Relaxed crystal structures

Rb2PtI6 (Fm-3m), relaxed in vdW-DF-cx:
{"group": "Fm-3m", "cell": {"a": 11.145}, "sites": [["Rb", "8c", 0.25, 0.25, 0.25], ["Pt", "4a", 0, 0, 0], ["I", "24e", 0.241, 0, 0]]}

Rb2Pt3SnTe6 (R-3m), relaxed in vdW-DF-cx:
{"group": "R-3m", "cell": {"a": 8.068, "c": 19.984}, "sites": [["Rb", "6c", 0, 0, 0.2095], ["Sn", "3a", 0, 0, 0], ["Pt", "9e", 0.5, 0, 0], ["Te", "18h", 0.1831, 0.8169, 0.0712]]}

Rb3Rh2I9 (P63/mmc), relaxed in vdW-DF-cx:
{"group": "P6_3/mmc", "cell": {"a": 7.804, "c": 19.898}, "sites": [["Rb", "2b", 0, 0, 0.25], ["Rb", "4f", "1/3", "2/3", 0.0648], ["Rh", "4f", "1/3", "2/3", 0.8348], ["I", "6h", 0.5106, 0.0212, 0.25], ["I", "12k", 0.8282, 0.6564, 0.0899]]}

Rb5AgRh4I18 (P3m1), relaxed in vdW-DF-cx:
{"group": "P3m1", "cell": {"a": 7.836, "c": 19.957}, "sites": [["Ag", "1a", 0, 0, 0.0024], ["Rb", "1a", 0, 0, 0.7436], ["Rb", "1b", "1/3", "2/3", 0.0762], ["Rb", "1b", "1/3", "2/3", 0.4306], ["Rb", "1c", "2/3", "1/3", 0.5585], ["Rb", "1c", "2/3", "1/3", 0.9406], ["Rh", "1b", "1/3", "2/3", 0.8341], ["Rh", "1b", "1/3", "2/3", 0.6658], ["Rh", "1c", "2/3", "1/3", 0.337], ["Rh", "1c", "2/3", "1/3", 0.1668], ["I", "3d", 0.5141, 0.4859, 0.2504], ["I", "3d", 0.4888, 0.5112, 0.7509], ["I", "3d", 0.8305, 0.1695, 0.0906], ["I", "3d", 0.8282, 0.1718, 0.4114], ["I", "3d", 0.1733, 0.8267, 0.5903], ["I", "3d", 0.1708, 0.8292, 0.9104]]}

Rb3RhIrI9 (P-6m2), relaxed in vdW-DF-cx:
{"group": "P-6m2", "cell": {"a": 7.817, "c": 20.013}, "sites": [["Rb", "1a", 0, 0, 0], ["Rb", "1b", 0, 0, 0.5], ["Rb", "2h", "1/3", "2/3", 0.1849], ["Rb", "2i", "2/3", "1/3", 0.312], ["Rh", "2i", "2/3", "1/3", 0.0843], ["Ir", "2h", "1/3", "2/3", 0.4138], ["I", "3j", 0.5108, 0.4892, 0], ["I", "3k", 0.4869, 0.5131, 0.5], ["I", "6n", 0.8282, 0.1718, 0.1591], ["I", "6n", 0.1717, 0.8283, 0.3389]]}

RbTlPdI4 (Pmmm), relaxed in vdW-DF-cx:
{"group": "Pmmm", "cell": {"a": 8.068, "b": 7.853, "c": 4.578}, "sites": [["Pd", "1a", 0, 0, 0], ["Rb", "1d", 0.5, 0, 0.5], ["Tl", "1g", 0, 0.5, 0.5], ["I", "4y", 0.2283, 0.239, 0]]}

RbTlPdI4 (P4/mmm), relaxed in vdW-DF-cx:
{"group": "P4/mmm", "cell": {"a": 7.935, "c": 9.215}, "sites": [["Tl", "2f", 0, 0.5, 0], ["Rb", "2e", 0, 0.5, 0.5], ["Pd", "2g", 0, 0, 0.237], ["I", "8r", 0.2343, 0.2343, 0.2384]]}

Rb2KRh2I9 (P-3m1), relaxed in vdW-DF-cx:
{"group": "P-3m1", "cell": {"a": 7.783, "c": 19.878}, "sites": [["Rb", "2c", 0, 0, 0.25], ["K", "2d", "1/3", "2/3", 0.0585], ["Rb", "2d", "1/3", "2/3", 0.4351], ["Rh", "2d", "1/3", "2/3", 0.8353], ["Rh", "2d", "1/3", "2/3", 0.6656], ["I", "6i", 0.5102, 0.4898, 0.2495], ["I", "6i", 0.8282, 0.1718, 0.089], ["I", "6i", 0.8285, 0.1715, 0.4099]]}

Rb3Rh2I9 (R-3c), relaxed in vdW-DF-cx:
{"group": "R-3c", "cell": {"a": 13.27, "c": 20.683}, "sites": [["Rb", "18e", 0.663, 0, 0.25], ["Rh", "12c", 0, 0, 0.332], ["I", "18e", 0.1571, 0, 0.25], ["I", "36f", 0.8335, 0.0012, 0.4033]]}

Rb3Rh2I9 (P63/m), relaxed in vdW-DF-cx:
{"group": "P6_3/m", "cell": {"a": 7.804, "c": 19.881}, "sites": [["Rb", "2a", 0, 0, 0.25], ["Rb", "4f", "1/3", "2/3", 0.0648], ["Rh", "4f", "1/3", "2/3", 0.8349], ["I", "6h", 0.503, 0.4818, 0.25], ["I", "12i", 0.8379, 0.1814, 0.0898]]}

Rb3Rh2I9 (R3m), relaxed in vdW-DF-cx:
{"group": "R3m", "cell": {"a": 7.784, "c": 29.885}, "sites": [["Rb", "3a", 0, 0, 0.333], ["Rb", "3a", 0, 0, 0.789], ["Rb", "3a", 0, 0, 0.548], ["Rh", "3a", 0, 0, 0.0565], ["Rh", "3a", 0, 0, 0.9433], ["I", "9b", 0.8436, 0.1564, -0.0001], ["I", "9b", 0.1636, 0.8364, 0.1055], ["I", "9b", 0.1608, 0.8392, 0.8925]]}
